Relaxed crystal structures

DyCrGeO5 (Pbam), relaxed in r2SCAN+U:
{"group": "Pbam", "cell": {"a": 7.346, "b": 8.419, "c": 5.683}, "sites": [["Dy", "4g", 0.1435, 0.3261, 0], ["Cr", "4e", 0, 0, 0.2517], ["Ge", "4h", 0.1136, 0.6443, 0.5], ["O", "4f", 0, 0.5, 0.2868], ["O", "4g", 0.1699, 0.0557, 0], ["O", "4h", 0.162, 0.0771, 0.5], ["O", "8i", 0.1059, 0.7829, 0.2513]]}

CrGe2O6 (P42/mnm), relaxed in r2SCAN+U:
{"group": "P4_2/mnm", "cell": {"a": 4.401, "c": 8.702}, "sites": [["Cr", "2a", 0, 0, 0], ["Ge", "4e", 0, 0, 0.3324], ["O", "4f", 0.3051, 0.3051, 0], ["O", "8j", 0.3036, 0.3036, 0.3315]]}

CrGe2O6 (Fdd2), relaxed in r2SCAN+U:
{"group": "Fdd2", "cell": {"a": 8.8, "b": 26.39, "c": 5.804}, "sites": [["Cr", "16b", -0.001, 0.084, 0.25], ["Ge", "16b", -0.0011, 0.0827, 0.7509], ["Ge", "16b", 0.2499, 0, -0.0008], ["O", "16b", 0.1521, 0.0325, 0.2492], ["O", "16b", 0.1546, 0.033, 0.7493], ["O", "16b", 0.9016, 0.0506, -0.0042], ["O", "16b", 0.9034, 0.0502, 0.503], ["O", "16b", 0.0977, 0.1159, -0.0044], ["O", "16b", 0.0999, 0.116, 0.5045]]}

CrGe2O6 (I41md), relaxed in r2SCAN+U:
{"group": "I4_1md", "cell": {"a": 6.231, "c": 17.368}, "sites": [["Cr", "4a", 0, 0, 0], ["Cr", "4a", 0, 0, 0.8336], ["Ge", "4a", 0, 0, 0.1666], ["Ge", "4a", 0, 0, 0.3337], ["Ge", "4a", 0, 0, 0.4999], ["Ge", "4a", 0, 0, 0.6666], ["O", "8b", 0, 0.3039, -0.0012], ["O", "8b", 0, 0.303, 0.1658], ["O", "8b", 0, 0.3031, 0.3351], ["O", "8b", 0, 0.3054, 0.5007], ["O", "8b", 0, 0.3046, 0.6674], ["O", "8b", 0, 0.3055, 0.8331]]}

CrGe2O6 (Fdd2), relaxed in r2SCAN:
{"group": "Fdd2", "cell": {"a": 8.8, "b": 26.39, "c": 5.797}, "sites": [["Cr", "16b", -0.0008, 0.0842, 0.25], ["Ge", "16b", -0.0012, 0.0826, 0.7507], ["Ge", "16b", 0.2499, 0, -0.0009], ["O", "16b", 0.1525, 0.0326, 0.2492], ["O", "16b", 0.1544, 0.0329, 0.749], ["O", "16b", 0.902, 0.0506, -0.0035], ["O", "16b", 0.9034, 0.0504, 0.5022], ["O", "16b", 0.098, 0.1159, -0.0043], ["O", "16b", 0.0999, 0.116, 0.5033]]}

DyCrGeO5 (C2/c), relaxed in r2SCAN:
{"group": "C2/c", "cell": {"a": 6.581, "b": 8.802, "c": 6.996, "beta": 113.2}, "sites": [["Dy", "4e", 0, 0.1744, 0.25], ["Cr", "4b", 0.5, 0, 0.5], ["Ge", "4e", 0, 0.1784, 0.75], ["O", "4e", 0.5, 0.0831, 0.75], ["O", "8f", 0.1806, 0.0537, 0.9345], ["O", "8f", 0.3852, 0.2108, 0.3905]]}

DyCrO3 (R3c), relaxed in r2SCAN+U:
{"group": "R3c", "cell": {"a": 5.411, "c": 13.079}, "sites": [["Dy", "6a", 0, 0, 0], ["Cr", "6a", 0, 0, 0.2324], ["O", "18b", 0.4123, 0.0115, 0.9757]]}
